Relaxed structures: F-43m AlAs(110) on I-42d CuGaSe2(101)

3 cells of AlAs(110) on 2 of CuGaSe2(101), with [001] along [010]; the film is strained by +2.9% and −1.3% in the plane and +0.0% along its normal. The learned potential PET-MAD placed the film on the substrate, for up to three pairs of terminations. DFT then relaxed up to 6 Å on each side of the interface, with the rest of the substrate held and the rest of the film rigid, and the same atoms of each slab alone.

The interface (27 Al, 27 As, 20 Cu, 20 Ga and 40 Se atoms), relaxed in r2SCAN+rVV10:
134
Lattice="5.5943 0 0 0 12.3769 0 0 0 56" pbc="T T F"
Se 3.815 1.667 7.061
Se 1.018 7.855 7.061
Cu 5.514 0.382 7.751
Cu 2.717 6.571 7.751
Cu 5.272 2.949 8.347
Cu 2.475 9.137 8.347
Se 4.3 5.226 8.644
Se 1.503 11.415 8.644
Ga 2.882 1.01 9.153
Ga 0.085 7.199 9.153
Se 1.42 2.841 9.898
Se 4.217 9.029 9.898
Ga 2.802 4.752 10.494
Ga 0.004 10.941 10.494
Se 4.192 0.419 11.133
Se 1.395 6.607 11.133
Cu 5.589 2.265 11.736
Cu 2.792 8.454 11.736
Se 4.217 4.126 12.36
Se 1.42 10.314 12.36
Cu 0 5.989 12.983
Cu 2.797 12.177 12.983
Se 1.399 1.654 13.588
Se 4.196 7.842 13.588
Ga 2.797 3.527 14.231
Ga 0 9.715 14.231
Se 1.377 5.39 14.855
Se 4.174 11.579 14.855
Ga 0 1.065 15.478
Ga 2.797 7.253 15.478
Se 4.196 2.938 16.122
Se 1.399 9.126 16.122
Cu 0 4.791 16.726
Cu 2.797 10.98 16.726
Se 1.42 0.466 17.35
Se 4.217 6.654 17.35
Cu 2.797 2.329 17.974
Cu 0 8.518 17.974
Se 1.399 4.183 18.578
Se 4.196 10.371 18.578
Ga 2.797 6.055 19.221
Ga 0 12.244 19.221
Se 4.174 1.73 19.845
Se 1.377 7.919 19.845
Ga 0 3.593 20.469
Ga 2.797 9.782 20.469
Se 4.196 5.466 21.112
Se 1.399 11.655 21.112
Cu 2.797 1.131 21.716
Cu 0 7.32 21.716
Se 1.42 2.994 22.34
Se 4.217 9.183 22.34
Cu 2.797 4.858 22.964
Cu 0 11.046 22.964
Se 4.196 0.523 23.568
Se 1.399 6.711 23.568
Ga 0 2.396 24.211
Ga 2.797 8.584 24.211
Se 4.174 4.259 24.835
Se 1.377 10.447 24.835
Ga 0 6.122 25.459
Ga 2.797 12.31 25.459
Se 4.196 8.015 26.051
Se 1.367 1.752 26.167
Cu 5.472 9.928 26.636
Cu 2.842 3.564 26.699
Se 1.486 5.461 27.221
Se 4.182 11.78 27.43
Cu 2.693 7.438 27.817
Cu 0.11 1.151 28.172
Se 1.321 9.304 28.424
Se 4.202 2.961 28.593
Ga 5.589 4.904 29.037
Ga 2.692 11.115 29.227
Se 4.238 6.744 29.471
Se 1.433 0.674 30.228
Ga 0.226 8.354 30.395
Ga 2.992 2.652 30.678
Se 1.597 4.638 30.886
Se 3.578 9.754 30.991
Al 0.312 0.373 32.533
As 4.455 2.378 32.642
As 4.309 6.442 32.785
Al 0.16 4.535 32.864
Al 0.327 8.266 32.88
As 4.777 10.581 32.886
As 1.688 0.27 34.611
Al 3.075 2.318 34.713
Al 3.101 10.6 34.729
As 1.708 4.355 34.767
Al 3.171 6.386 34.843
As 1.829 8.485 34.78
Al 0.312 0.259 36.71
As 4.509 2.296 36.719
Al 0.325 8.509 36.729
As 4.53 10.582 36.733
Al 0.303 4.353 36.759
As 4.57 6.431 36.826
As 1.731 0.247 38.746
Al 3.107 2.309 38.747
As 1.731 4.372 38.746
Al 3.107 6.435 38.747
As 1.731 8.498 38.746
Al 3.107 10.561 38.747
Al 0.31 0.246 40.75
As 4.529 2.309 40.75
Al 0.31 4.372 40.75
As 4.529 6.435 40.75
Al 0.31 8.498 40.75
As 4.529 10.561 40.75
As 1.731 0.247 42.754
Al 3.107 2.309 42.754
As 1.731 4.372 42.754
Al 3.107 6.435 42.754
As 1.731 8.498 42.754
Al 3.107 10.561 42.754
Al 0.296 0.249 44.736
Al 0.296 4.375 44.736
Al 0.296 8.5 44.736
As 4.502 2.312 44.775
As 4.502 6.437 44.775
As 4.502 10.563 44.775
As 1.741 0.244 46.741
As 1.741 4.37 46.741
As 1.741 8.496 46.741
Al 3.119 2.307 46.846
Al 3.119 6.433 46.846
Al 3.119 10.558 46.846
Al 5.482 0.249 48.303
Al 5.482 4.375 48.303
Al 5.482 8.5 48.303
As 4.359 2.308 48.964
As 4.359 6.434 48.964
As 4.359 10.559 48.964

The strained slab of F-43m AlAs(110) alone (27 Al and 27 As atoms), relaxed in r2SCAN+rVV10:
54
Lattice="5.5943 0 0 0 12.3769 0 0 0 30.24" pbc="T T F"
As 4.345 2.308 6.907
As 4.345 6.434 6.909
As 4.346 10.559 6.909
Al 5.471 0.249 7.568
Al 5.471 4.375 7.568
Al 5.469 8.5 7.569
Al 3.11 2.307 9.027
Al 3.109 6.433 9.027
Al 3.11 10.557 9.028
As 1.731 0.243 9.13
As 1.73 4.37 9.13
As 1.729 8.495 9.129
Al 0.289 0.249 11.133
As 4.495 2.31 11.097
Al 0.287 4.373 11.133
As 4.496 6.436 11.098
Al 0.287 8.499 11.134
As 4.495 10.562 11.098
As 1.722 0.246 13.115
Al 3.098 2.309 13.115
As 1.722 4.372 13.115
Al 3.098 6.435 13.115
As 1.722 8.498 13.115
Al 3.098 10.56 13.115
Al 0.301 0.246 15.119
As 4.519 2.309 15.119
Al 0.301 4.372 15.119
As 4.519 6.435 15.119
Al 0.301 8.498 15.119
As 4.519 10.56 15.119
As 1.722 0.246 17.122
Al 3.098 2.309 17.123
As 1.722 4.372 17.122
Al 3.098 6.435 17.123
As 1.722 8.498 17.122
Al 3.098 10.56 17.123
Al 0.286 0.248 19.105
As 4.492 2.311 19.143
Al 0.286 4.374 19.105
As 4.492 6.437 19.143
Al 0.286 8.5 19.105
As 4.492 10.562 19.143
As 1.732 0.244 21.109
As 1.732 4.37 21.109
As 1.732 8.495 21.109
Al 3.11 2.307 21.214
Al 3.11 6.432 21.214
Al 3.11 10.558 21.214
Al 5.473 0.249 22.672
Al 5.473 4.374 22.672
Al 5.473 8.5 22.672
As 4.35 2.308 23.333
As 4.35 6.433 23.333
As 4.35 10.559 23.333

The interface (27 Al, 27 As, 20 Cu, 20 Ga and 40 Se atoms), relaxed in r2SCAN+rVV10:
134
Lattice="5.5943 0 0 0 12.3769 0 0 0 56" pbc="T T F"
Se 4.212 5.305 6.995
Se 1.415 11.493 6.995
Se 1.314 2.914 8.006
Se 4.111 9.103 8.006
Ga 2.404 0.838 8.184
Ga 5.201 7.027 8.184
Ga 2.785 4.657 8.78
Ga 5.582 10.845 8.78
Se 4.281 0.423 9.559
Se 1.484 6.612 9.559
Cu 0.112 2.336 10
Cu 2.91 8.524 10
Se 4.198 4.105 10.697
Se 1.401 10.294 10.697
Cu 5.562 5.978 11.312
Cu 2.765 12.167 11.312
Se 1.393 1.666 11.931
Se 4.191 7.855 11.931
Ga 2.797 3.527 12.572
Ga 0 9.715 12.572
Se 1.377 5.39 13.195
Se 4.174 11.579 13.195
Ga 0 1.065 13.819
Ga 2.797 7.253 13.819
Se 4.196 2.938 14.462
Se 1.399 9.126 14.462
Cu 0 4.791 15.067
Cu 2.797 10.98 15.067
Se 1.42 0.466 15.691
Se 4.217 6.654 15.691
Cu 2.797 2.329 16.314
Cu 0 8.518 16.314
Se 1.399 4.183 16.919
Se 4.196 10.371 16.919
Ga 2.797 6.055 17.562
Ga 0 12.244 17.562
Se 4.174 1.73 18.186
Se 1.377 7.919 18.186
Ga 0 3.593 18.809
Ga 2.797 9.782 18.809
Se 4.196 5.466 19.453
Se 1.399 11.655 19.453
Cu 2.797 1.131 20.057
Cu 0 7.32 20.057
Se 1.42 2.994 20.681
Se 4.217 9.183 20.681
Cu 2.797 4.858 21.305
Cu 0 11.046 21.305
Se 4.196 0.523 21.909
Se 1.399 6.711 21.909
Ga 0 2.396 22.552
Ga 2.797 8.584 22.552
Se 4.174 4.259 23.176
Se 1.377 10.447 23.176
Ga 0 6.122 23.8
Ga 2.797 12.31 23.8
Se 1.399 1.806 24.443
Se 4.196 7.995 24.443
Cu 2.797 3.66 25.047
Cu 0 9.848 25.047
Se 1.42 5.523 25.671
Se 4.217 11.711 25.671
Cu 5.574 1.234 26.305
Cu 2.839 7.345 26.321
Se 1.332 9.168 26.888
Se 4.211 3.071 26.959
Ga 2.671 11.105 27.388
Ga 0 4.968 27.567
Se 1.559 0.721 28.073
Se 4.066 6.693 28.257
Ga 5.365 8.63 28.682
Ga 3.058 2.507 29.051
Se 3.952 10.485 29.274
Se 1.557 4.539 29.443
Cu 5.499 12.186 29.388
Se 4.845 1.665 30.642
Cu 1.876 6.358 30.878
Se 0.597 8.418 30.922
Cu 2.21 10.085 30.893
Cu 1.114 3.021 31.192
Al 4.128 0.844 32.85
As 3.118 6.847 32.784
Al 4.489 8.922 32.787
As 3.091 11.015 32.793
As 2.681 2.825 32.921
Al 4.081 4.748 33.32
As 0.162 0.682 34.748
Al 1.66 6.901 34.781
As 0.278 8.942 34.804
Al 1.643 11.011 34.763
As 0.252 4.834 34.937
Al 1.497 2.729 34.999
Al 4.401 0.662 36.821
As 3.008 6.907 36.841
Al 4.413 8.958 36.813
As 2.998 11.007 36.829
As 3.043 2.743 36.885
Al 4.357 4.85 36.891
As 0.219 0.697 38.847
Al 1.594 2.76 38.847
As 0.219 4.822 38.847
Al 1.594 6.885 38.847
As 0.219 8.948 38.847
Al 1.594 11.011 38.847
Al 4.391 0.697 40.851
As 3.016 2.76 40.851
Al 4.391 4.822 40.851
As 3.016 6.885 40.851
Al 4.391 8.948 40.851
As 3.016 11.011 40.851
As 0.219 0.697 42.854
Al 1.594 2.76 42.855
As 0.219 4.822 42.854
Al 1.594 6.885 42.855
As 0.219 8.948 42.854
Al 1.594 11.011 42.855
Al 4.377 0.699 44.837
Al 4.377 4.825 44.837
Al 4.377 8.95 44.837
As 2.989 2.762 44.875
As 2.989 6.887 44.875
As 2.989 11.013 44.875
As 0.228 0.694 46.841
As 0.228 4.82 46.841
As 0.228 8.946 46.841
Al 1.606 2.757 46.946
Al 1.606 6.883 46.946
Al 1.606 11.008 46.946
Al 3.969 0.699 48.404
Al 3.969 4.825 48.404
Al 3.969 8.95 48.404
As 2.846 2.758 49.065
As 2.846 6.884 49.065
As 2.846 11.009 49.065
